Relaxed structures: Pb(111) on K-ended KMgF3(001) (cubic perovskite structure)

The metal film is strained to fit the substrate, and the learned potential PET-MAD placed it. DFT then relaxed the substrate's upper half and the film's two nearest planes, with the rest of the film rigid.

The interface (72 F, 24 K, 24 Mg and 48 Pb atoms), relaxed in r2SCAN+rVV10:
168
Lattice="3.9621 7.9243 0 -11.8864 7.9243 0 0 0 33.3802" pbc="T T F"
F 0 1.981 5.5
F -5.943 3.962 5.5
F -1.981 3.962 5.5
F 1.981 3.962 5.5
F -7.924 5.943 5.5
F -3.962 5.943 5.5
F 0 5.943 5.5
F -9.905 7.924 5.5
F -5.943 7.924 5.5
F -1.981 7.924 5.5
F 1.981 7.924 5.5
F -7.924 9.905 5.5
F -3.962 9.905 5.5
F 0 9.905 5.5
F -5.943 11.886 5.5
F -7.924 13.867 5.5
Mg -1.981 1.981 5.614
Mg -5.943 5.943 5.614
Mg -1.981 5.943 5.614
Mg 1.981 5.943 5.614
Mg -9.905 9.905 5.614
Mg -5.943 9.905 5.614
Mg -1.981 9.905 5.614
Mg -5.943 13.867 5.614
K 0 0 7.5
F -1.981 1.981 7.549
K -3.962 3.962 7.5
K 0 3.962 7.5
F -5.943 5.943 7.549
F -1.981 5.943 7.549
F 1.981 5.943 7.549
K -7.924 7.924 7.5
K -3.962 7.924 7.5
K 0 7.924 7.5
F -9.905 9.905 7.549
F -5.943 9.905 7.549
F -1.981 9.905 7.549
K -7.924 11.886 7.5
K -3.962 11.886 7.5
F -5.943 13.867 7.549
Mg -1.981 1.981 9.528
F 0 1.981 9.528
F -5.943 3.962 9.528
F -1.981 3.962 9.528
F 1.981 3.962 9.528
F -7.924 5.943 9.528
Mg -5.943 5.943 9.528
F -3.962 5.943 9.528
Mg -1.981 5.943 9.528
F 0 5.943 9.528
Mg 1.981 5.943 9.528
F -9.905 7.924 9.528
F -5.943 7.924 9.528
F -1.981 7.924 9.528
F 1.981 7.924 9.528
Mg -9.905 9.905 9.528
F -7.924 9.905 9.528
Mg -5.943 9.905 9.528
F -3.962 9.905 9.528
Mg -1.981 9.905 9.528
F 0 9.905 9.528
F -5.943 11.886 9.528
F -7.924 13.867 9.528
Mg -5.943 13.867 9.528
K 0 0.001 11.512
F -1.981 1.981 11.516
K -3.962 3.962 11.511
K 0 3.963 11.512
F -5.944 5.944 11.519
F -1.984 5.944 11.516
F 1.984 5.943 11.516
K -7.925 7.925 11.511
K -3.962 7.924 11.511
K 0 7.924 11.512
F -9.902 9.903 11.517
F -5.943 9.905 11.519
F -1.984 9.908 11.517
K -7.925 11.887 11.512
K -3.962 11.887 11.511
F -5.942 13.866 11.519
Mg -1.982 1.981 13.522
F 0.001 1.983 13.492
F -5.945 3.964 13.499
F -1.983 3.962 13.49
F -7.923 5.943 13.498
Mg -5.944 5.944 13.526
F -3.965 5.942 13.498
Mg -1.983 5.942 13.521
F -0.001 5.944 13.489
Mg 1.981 5.945 13.522
F -9.903 7.923 13.497
F -5.943 7.926 13.5
F -1.984 7.924 13.492
F 1.982 7.925 13.49
Mg -9.904 9.906 13.523
F -7.921 9.905 13.498
Mg -5.943 9.905 13.526
F -3.964 9.906 13.498
Mg -1.982 9.905 13.523
F -0.002 9.905 13.492
F -9.902 11.887 13.491
F -5.942 11.886 13.5
F -7.921 13.869 13.499
Mg -5.942 13.867 13.526
K 0 0.013 15.415
K -3.966 3.952 15.418
K 0.001 3.971 15.417
K -7.926 7.925 15.413
K -3.96 7.92 15.415
K -0.005 7.919 15.417
K -7.926 11.891 15.413
K -3.959 11.884 15.415
F -1.986 1.982 15.494
F -1.983 5.942 15.494
F 1.976 5.944 15.493
F -5.947 5.953 15.509
F -9.902 9.902 15.495
F -5.941 9.906 15.513
F -1.985 9.906 15.497
F -5.934 13.859 15.508
Pb -6.031 6.661 18.905
Pb -5.754 9.99 18.897
Pb -5.433 13.324 18.918
Pb -3.069 4.778 19.049
Pb 0.216 6.053 19.047
Pb -2.734 8.049 19.044
Pb -9.086 8.703 19.016
Pb 0.567 9.392 19.041
Pb -2.422 11.309 19.001
Pb -0.12 2.716 19.079
Pb 3.486 7.339 19.102
Pb -8.734 11.981 19.087
Pb -5.111 4.945 21.745
Pb -8.054 6.89 21.7
Pb -4.79 8.24 21.711
Pb -4.45 11.529 21.701
Pb -2.126 2.96 21.793
Pb 1.179 4.277 21.801
Pb -1.789 6.261 21.788
Pb 1.501 7.583 21.797
Pb -11.018 8.882 21.803
Pb -1.461 9.566 21.777
Pb -7.707 10.18 21.754
Pb -7.366 13.488 21.782
Pb -1.152 1.242 24.76
Pb -4.123 3.223 24.76
Pb -0.821 4.544 24.76
Pb -7.095 5.205 24.76
Pb 2.48 5.865 24.76
Pb -3.793 6.525 24.76
Pb -10.066 7.186 24.76
Pb -0.491 7.846 24.76
Pb -6.765 8.506 24.76
Pb -3.463 9.827 24.76
Pb -9.736 10.487 24.76
Pb -6.434 11.808 24.76
Pb 0.059 2.783 27.621
Pb -2.913 4.764 27.621
Pb 0.389 6.085 27.621
Pb -5.884 6.745 27.621
Pb 3.691 7.406 27.621
Pb -2.582 8.066 27.621
Pb -8.856 8.726 27.621
Pb 0.719 9.387 27.621
Pb -5.554 10.047 27.621
Pb -2.252 11.368 27.621
Pb -8.526 12.028 27.621
Pb -5.224 13.349 27.621

The strained film alone (48 Pb atoms), relaxed in r2SCAN+rVV10:
48
Lattice="3.9621 7.9243 0 -11.8864 7.9243 0 0 0 33.3802" pbc="T T F"
Pb -0.147 2.747 19.029
Pb -3.111 4.727 19.023
Pb 0.197 6.051 19.028
Pb -6.09 6.69 19.04
Pb 3.497 7.369 19.028
Pb -2.793 8.014 19.029
Pb -9.074 8.714 19.02
Pb 0.514 9.355 19.025
Pb -5.745 10.011 19.03
Pb -2.426 11.3 19.026
Pb -8.75 12.003 19.026
Pb -5.451 13.331 19.032
Pb -4.456 11.545 21.747
Pb -2.143 2.948 21.766
Pb 1.161 4.28 21.768
Pb -5.114 4.932 21.759
Pb -1.807 6.244 21.763
Pb -8.087 6.919 21.753
Pb 1.495 7.577 21.763
Pb -4.793 8.24 21.756
Pb -11.054 8.902 21.767
Pb -1.477 9.546 21.764
Pb -7.748 10.216 21.752
Pb -7.421 13.517 21.765
Pb -1.152 1.242 24.76
Pb -4.123 3.223 24.76
Pb -0.821 4.544 24.76
Pb -7.095 5.205 24.76
Pb 2.48 5.865 24.76
Pb -3.793 6.525 24.76
Pb -10.066 7.186 24.76
Pb -0.491 7.846 24.76
Pb -6.765 8.506 24.76
Pb -3.463 9.827 24.76
Pb -9.736 10.487 24.76
Pb -6.434 11.808 24.76
Pb 0.059 2.783 27.621
Pb -2.913 4.764 27.621
Pb 0.389 6.085 27.621
Pb -5.884 6.745 27.621
Pb 3.691 7.406 27.621
Pb -2.582 8.066 27.621
Pb -8.856 8.726 27.621
Pb 0.719 9.387 27.621
Pb -5.554 10.047 27.621
Pb -2.252 11.368 27.621
Pb -8.526 12.028 27.621
Pb -5.224 13.349 27.621

The substrate's slab alone (72 F, 24 K and 24 Mg atoms), relaxed in r2SCAN+rVV10:
120
Lattice="3.9621 7.9243 0 -11.8864 7.9243 0 0 0 33.3802" pbc="T T F"
F 0 1.981 5.5
F -5.943 3.962 5.5
F -1.981 3.962 5.5
F 1.981 3.962 5.5
F -7.924 5.943 5.5
F -3.962 5.943 5.5
F 0 5.943 5.5
F -9.905 7.924 5.5
F -5.943 7.924 5.5
F -1.981 7.924 5.5
F 1.981 7.924 5.5
F -7.924 9.905 5.5
F -3.962 9.905 5.5
F 0 9.905 5.5
F -5.943 11.886 5.5
F -7.924 13.867 5.5
Mg -1.981 1.981 5.614
Mg -5.943 5.943 5.614
Mg -1.981 5.943 5.614
Mg 1.981 5.943 5.614
Mg -9.905 9.905 5.614
Mg -5.943 9.905 5.614
Mg -1.981 9.905 5.614
Mg -5.943 13.867 5.614
K 0 0 7.5
F -1.981 1.981 7.549
K -3.962 3.962 7.5
K 0 3.962 7.5
F -5.943 5.943 7.549
F -1.981 5.943 7.549
F 1.981 5.943 7.549
K -7.924 7.924 7.5
K -3.962 7.924 7.5
K 0 7.924 7.5
F -9.905 9.905 7.549
F -5.943 9.905 7.549
F -1.981 9.905 7.549
K -7.924 11.886 7.5
K -3.962 11.886 7.5
F -5.943 13.867 7.549
Mg -1.981 1.981 9.528
F 0 1.981 9.528
F -5.943 3.962 9.528
F -1.981 3.962 9.528
F 1.981 3.962 9.528
F -7.924 5.943 9.528
Mg -5.943 5.943 9.528
F -3.962 5.943 9.528
Mg -1.981 5.943 9.528
F 0 5.943 9.528
Mg 1.981 5.943 9.528
F -9.905 7.924 9.528
F -5.943 7.924 9.528
F -1.981 7.924 9.528
F 1.981 7.924 9.528
Mg -9.905 9.905 9.528
F -7.924 9.905 9.528
Mg -5.943 9.905 9.528
F -3.962 9.905 9.528
Mg -1.981 9.905 9.528
F 0 9.905 9.528
F -5.943 11.886 9.528
F -7.924 13.867 9.528
Mg -5.943 13.867 9.528
K 0 0 11.509
F -1.981 1.981 11.509
K -3.962 3.962 11.509
K 0 3.962 11.509
F -5.943 5.943 11.509
F -1.981 5.943 11.509
F 1.981 5.943 11.509
K -7.924 7.924 11.509
K -3.962 7.924 11.509
K 0 7.924 11.509
F -9.905 9.905 11.509
F -5.943 9.905 11.509
F -1.981 9.905 11.509
K -7.924 11.886 11.509
K -3.962 11.886 11.509
F -5.943 13.867 11.509
Mg -1.981 1.981 13.509
F 0 1.981 13.48
F -5.943 3.962 13.48
F -1.981 3.962 13.48
F 1.981 3.962 13.48
F -7.924 5.943 13.48
Mg -5.943 5.943 13.509
F -3.962 5.943 13.48
Mg -1.981 5.943 13.509
F 0 5.943 13.48
Mg 1.981 5.943 13.509
F -9.905 7.924 13.48
F -5.943 7.924 13.48
F -1.981 7.924 13.48
F 1.981 7.924 13.48
Mg -9.905 9.905 13.509
F -7.924 9.905 13.48
Mg -5.943 9.905 13.509
F -3.962 9.905 13.48
Mg -1.981 9.905 13.509
F 0 9.905 13.48
F -5.943 11.886 13.48
F -7.924 13.867 13.48
Mg -5.943 13.867 13.509
K 0 0 15.407
K -3.962 3.962 15.407
K 0.001 3.962 15.407
K -7.924 7.924 15.407
K -3.962 7.924 15.407
K 0.001 7.924 15.407
K -7.924 11.886 15.407
K -3.962 11.886 15.407
F -1.981 1.981 15.475
F -5.943 5.943 15.475
F -1.981 5.943 15.475
F 1.981 5.943 15.475
F -9.905 9.905 15.475
F -5.943 9.905 15.475
F -1.981 9.905 15.475
F -5.943 13.867 15.475

The strained film alone (48 Pb atoms), relaxed in r2SCAN+rVV10:
48
Lattice="3.9621 7.9243 0 -11.8864 7.9243 0 0 0 33.3802" pbc="T T F"
Pb -0.616 2.777 17.719
Pb -3.588 4.758 17.719
Pb -0.286 6.079 17.719
Pb -6.56 6.739 17.719
Pb 3.015 7.399 17.719
Pb -3.258 8.059 17.719
Pb -9.531 8.72 17.719
Pb 0.044 9.38 17.719
Pb -6.229 10.041 17.719
Pb -2.928 11.361 17.719
Pb -9.201 12.022 17.719
Pb -5.899 13.342 17.719
Pb 0.427 0.995 20.451
Pb -2.544 2.976 20.451
Pb 0.758 4.297 20.451
Pb -5.516 4.957 20.451
Pb -2.214 6.278 20.451
Pb -8.487 6.938 20.451
Pb 1.088 7.599 20.451
Pb -5.186 8.259 20.451
Pb -1.884 9.58 20.451
Pb -8.157 10.24 20.451
Pb -4.855 11.561 20.451
Pb -7.827 13.542 20.451
Pb -1.365 1.209 23.485
Pb -4.337 3.19 23.485
Pb -1.035 4.511 23.485
Pb -7.308 5.171 23.485
Pb 2.267 5.832 23.485
Pb -4.006 6.492 23.485
Pb -10.28 7.152 23.485
Pb -0.705 7.813 23.485
Pb -6.978 8.473 23.485
Pb -3.676 9.794 23.485
Pb -9.95 10.454 23.485
Pb -6.648 11.775 23.485
Pb -0.155 2.75 26.346
Pb -3.126 4.731 26.346
Pb 0.176 6.052 26.346
Pb -6.098 6.712 26.346
Pb 3.477 7.373 26.346
Pb -2.796 8.033 26.346
Pb -9.069 8.693 26.346
Pb 0.506 9.354 26.346
Pb -5.767 10.014 26.346
Pb -2.466 11.335 26.346
Pb -8.739 11.995 26.346
Pb -5.437 13.316 26.346
